Relaxed point defects in Yb6ZnCu22 (Fm-3m)

Each is one defect in a periodic cell, named by the atoms that it adds and removes. Nearby atoms may have rearranged, and its site needn't be the most stable one. Unless it was free, the lattice is the bulk crystal's, which may come from another functional.

One interstitial H atom (Cu22HYb6Zn), relaxed in r2SCAN with the lattice free:
30
Lattice="6.002 0 -6.002 -6.002 -6.002 0 0 6.002 -6.002" pbc="T T T"
Cu 2.094 2.099 -9.906
Cu 3.899 3.904 -9.906
Yb -0.004 0 -9.483
Cu 2.997 0 -9.004
Cu 5.998 3.001 -9.004
Cu 3.899 2.099 -8.101
Cu 2.094 3.904 -8.101
Cu -1.492 -1.487 -7.49
Cu 1.483 -1.487 -7.49
Cu -1.492 1.488 -7.49
Cu 1.483 1.488 -7.49
Yb -0.004 -3.48 -6.003
Cu 2.997 -3.001 -6.003
Yb -3.484 0 -6.003
Zn -0.004 0 -6.003
Yb 3.476 0 -6.003
H 5.998 0 -6.003
Cu 2.997 3.001 -6.003
Yb -0.004 3.481 -6.003
Cu -1.492 -1.487 -4.515
Cu 1.483 -1.487 -4.515
Cu -1.492 1.488 -4.515
Cu 1.483 1.488 -4.515
Cu -2.103 -3.903 -3.904
Cu -3.908 -2.098 -3.904
Cu -0.004 -3.001 -3.002
Cu 2.997 0 -3.002
Yb -0.004 0 -2.523
Cu -3.908 -3.903 -2.099
Cu -2.103 -2.098 -2.099
